Relaxed surfaces of Li2GeS3 (Cmc21)

Miller indices refer to the conventional cell with roughly a = 11.7 Å, b = 6.8 Å, c = 6.1 Å. A slab's termination, or an adsorbate's site, needn't be the most stable one. Unless it was free, the lattice is the bulk crystal's, which may come from another functional.

A (112) slab (8 Ge, 16 Li and 24 S atoms), relaxed in r2SCAN with the first 19 atoms held:
48
Lattice="6.7878 0 0 -0.0095 13.2693 0 0 0 24.7805" pbc="T T F"
Li 1.173 8.779 10.415
S 1.167 0.331 10.603
S 2.232 6.627 10.78
Li 5.618 0.54 11.253
Li 4.568 7.041 11.323
S 4.577 11.527 11.487
S 5.839 4.998 11.63
Ge 1.133 5.326 12.111
Li 2.216 12.071 12.161
S 2.211 3.324 12.306
S 0.949 10.016 12.474
Ge 5.655 10.223 13.018
Li 4.572 3.566 13.138
S 4.556 8.387 13.325
S 5.63 1.414 13.502
Li 1.179 1.828 14.045
Li 2.219 8.596 13.975
S 1.188 6.314 14.209
S 2.44 13.054 14.352
S 0.911 7.28 7.023
S 4.491 5.51 7.829
S 5.626 11.652 7.929
Li 4.636 0.48 8.05
Ge 5.893 7.052 7.97
Li 2.127 5.643 8.524
S 1.146 3.415 8.658
S 2.449 10.084 8.813
Li 1.017 11.974 8.871
Ge 4.477 10.482 9.322
Li 5.691 3.931 9.399
S 5.609 8.514 9.744
S 4.302 1.958 9.786
Ge 2.147 2.259 10.162
Li 5.58 6.662 14.779
Li 1.156 11.179 14.847
Ge 4.572 0.127 14.908
S 5.568 11.305 15.012
S 4.331 4.695 15.212
Ge 2.251 4.934 15.735
Li 4.509 9.287 15.87
Li 5.548 2.819 16.023
S 1.148 3.11 16.137
S 2.146 9.584 16.288
Li 2.442 1.154 16.598
Ge 1.034 7.869 16.903
S 4.725 0.79 16.961
S 5.756 7.684 17.117
S 2.285 6.235 17.613

A (111) slab (6 Ge, 12 Li and 18 S atoms), relaxed in r2SCAN with the first 12 atoms held:
36
Lattice="6.7878 0 0 3.3891 8.5036 0 0 0 26.0931" pbc="T T F"
Li 4.572 8.328 11.278
S 4.587 2.771 11.413
Li 2.225 3.502 11.877
S 5.63 6.406 12.312
Li 7.967 6.972 12.694
S 0.958 1.655 12.832
Ge 5.664 2.025 13.281
S 2.45 5.134 13.639
Ge 4.532 5.599 13.99
S 4.566 0.384 14.16
Li 2.229 0.79 14.709
S 5.609 3.765 14.815
S 7.697 6.353 7.13
Li 6.12 4.434 7.76
Li 5.723 7.425 7.886
S 5.732 1.936 7.987
S 4.236 5.697 8.62
Li 1.118 2.411 8.844
Ge 8.876 6.042 8.903
S 2.533 0.686 9.418
Ge 4.65 1.155 9.666
S 7.839 4.447 10.042
Li 5.479 4.873 10.515
S 8.999 7.805 10.538
Li 7.906 4.25 15.39
S 4.594 7.157 15.742
Li 8.962 7.893 16.113
S 2.242 2.461 16.723
Li 4.774 2.834 16.973
S 7.771 6.021 17
Ge 5.7 6.318 17.58
Ge 1.127 1.015 17.843
S 5.843 0.936 18.051
Li 2.409 4.643 18.24
S 4.745 4.662 18.552
S 5.748 8.135 18.98

A (130) slab (10 Ge, 20 Li and 30 S atoms), relaxed in r2SCAN:
60
Lattice="6.1419 0 0 0 17.9552 0 0 0 25.3924" pbc="T T F"
S 2.214 17.227 6.877
S 5.548 15.021 7.712
Ge 0.284 16.943 7.664
S 2.464 3.12 7.931
Li 0.128 2.86 8.088
Li 3.207 15.394 8.061
S 5.392 0.677 8.489
Li 2.97 0.829 8.585
S 2.473 6.723 8.644
Li 0.136 6.853 8.852
S 2.168 10.739 9.098
Ge 2.909 4.723 9.287
S 5.268 4.671 9.479
Ge 0.247 10.59 9.917
S 5.382 8.714 10.046
Li 0.015 14.467 10.015
Li 2.956 8.63 10.108
S 2.424 14.596 10.233
S 5.395 12.282 10.746
Li 6.07 0.455 10.832
Li 2.978 12.253 10.845
S 2.338 0.232 10.899
S 2.167 4.291 11.446
Ge 6.004 4.267 11.595
Ge 2.936 16.221 11.571
S 5.258 16.208 11.701
S 5.402 2.286 12.234
Li 2.992 2.085 12.293
Li 6.055 8.085 12.341
S 2.325 8.248 12.454
S 5.396 5.853 12.938
Li 2.984 6.015 13.051
Li 6.063 12.016 13.099
S 2.331 11.815 13.158
S 2.188 15.848 13.692
Ge 2.933 9.834 13.797
Ge 6.007 15.835 13.822
S 5.238 9.81 13.946
Li 6.049 1.847 14.548
S 5.409 13.868 14.493
S 2.324 1.818 14.647
Li 2.999 13.646 14.56
S 5.495 17.46 15.159
S 2.311 5.387 15.346
Li 6.027 5.47 15.285
Li 3.086 17.588 15.377
Ge 3.318 3.511 15.476
S 2.197 9.429 15.914
Ge 5.98 9.378 16.105
S 5.239 3.362 16.294
Li 3.207 7.248 16.541
S 5.544 7.377 16.748
Li 6.041 13.272 16.808
S 2.321 13.423 16.903
Li 3.199 11.241 17.304
Li 0.136 16.662 17.331
S 5.535 10.981 17.461
Ge 3.355 15.113 17.728
S 2.477 17.035 17.681
S 5.284 14.829 18.516

A (001) slab (8 Ge, 16 Li and 24 S atoms), relaxed in r2SCAN with the first 14 atoms held:
48
Lattice="6.7878 0 0 -0.0095 11.7623 0 0 0 26.3438" pbc="T T F"
S 5.6 2.056 12.323
S 2.201 7.937 12.323
S 2.44 3.852 12.499
S 5.621 5.69 12.499
S 5.829 9.734 12.499
S 2.222 11.571 12.499
Ge 4.522 3.92 13.077
Ge 1.124 9.802 13.077
Li 1.173 1.885 13.172
Li 1.17 5.806 13.172
Li 4.562 7.766 13.172
Li 4.559 11.687 13.172
S 4.577 3.826 15.394
S 1.178 9.707 15.394
Li 0.084 4.165 8.293
Li 3.473 10.046 8.293
S 4.625 3.867 9.127
S 1.226 9.749 9.127
S 0.889 2.116 9.289
S 4.278 7.997 9.289
S 4.524 0.176 9.503
S 1.125 6.057 9.503
Ge 5.573 2.055 9.908
Ge 2.174 7.936 9.908
Li 2.106 0.138 10.093
Li 2.394 4.021 10.093
Li 5.495 6.019 10.093
Li 5.783 9.902 10.093
S 4.561 0.182 15.527
S 1.163 6.063 15.527
S 0.96 2.008 15.754
S 4.349 7.889 15.754
Li 2.299 0.021 16.222
Ge 5.604 1.95 16.162
Li 2.195 4.059 16.234
Li 5.688 5.902 16.222
Ge 2.206 7.831 16.162
Li 5.584 9.94 16.234
Li 1.189 2.009 18.361
S 5.39 2.101 18.448
Li 4.578 7.891 18.361
S 1.991 7.982 18.448
Ge 4.437 4.111 18.619
Ge 1.038 9.992 18.619
S 2.348 4.163 18.744
S 5.747 5.74 18.735
S 5.737 10.044 18.744
S 2.348 11.621 18.735

A (101) slab (8 Ge, 16 Li and 24 S atoms), relaxed in r2SCAN with the first 20 atoms held:
48
Lattice="6.7925 0 0 0 13.262 0 0 0 24.2936" pbc="T T F"
S 5.511 4.161 10.119
S 4.678 10.792 10.119
Li 1.045 4.581 10.659
Li 2.351 11.212 10.659
S 2.374 2.452 10.814
S 1.022 9.083 10.814
Ge 4.528 2.801 11.482
Ge 5.661 9.432 11.482
S 5.511 0.905 11.82
S 4.678 7.536 11.82
Li 1.045 1.109 12.474
Li 2.351 7.74 12.474
S 1.282 5.583 12.841
S 2.114 12.214 12.841
Li 5.747 6.004 13.381
Li 4.441 12.635 13.381
S 4.418 3.874 13.535
S 5.77 10.505 13.535
Ge 2.265 4.223 14.203
Ge 1.132 10.854 14.203
S 1.098 2.727 7.402
S 2.298 9.358 7.402
Li 0.89 5.139 7.628
Li 2.506 11.77 7.628
S 4.133 0.694 7.934
S 6.056 7.325 7.934
Li 5.68 2.503 8.231
Li 4.509 9.134 8.231
Ge 2.2 1.374 8.699
Ge 1.197 8.005 8.699
S 2.298 6.165 9.197
S 1.098 12.796 9.197
Li 4.636 6.368 9.676
Li 5.553 12.999 9.676
S 1.219 2.356 14.538
S 2.177 8.987 14.538
Li 2.263 0.408 15.328
Li 5.79 2.646 15.301
Li 1.133 7.039 15.328
Li 4.398 9.277 15.301
S 4.645 0.523 15.572
S 5.544 7.154 15.572
S 2.481 5.199 16.276
S 0.915 11.83 16.276
Ge 4.696 5.408 16.426
Ge 5.493 12.039 16.426
S 5.74 3.925 17.393
S 4.449 10.556 17.393
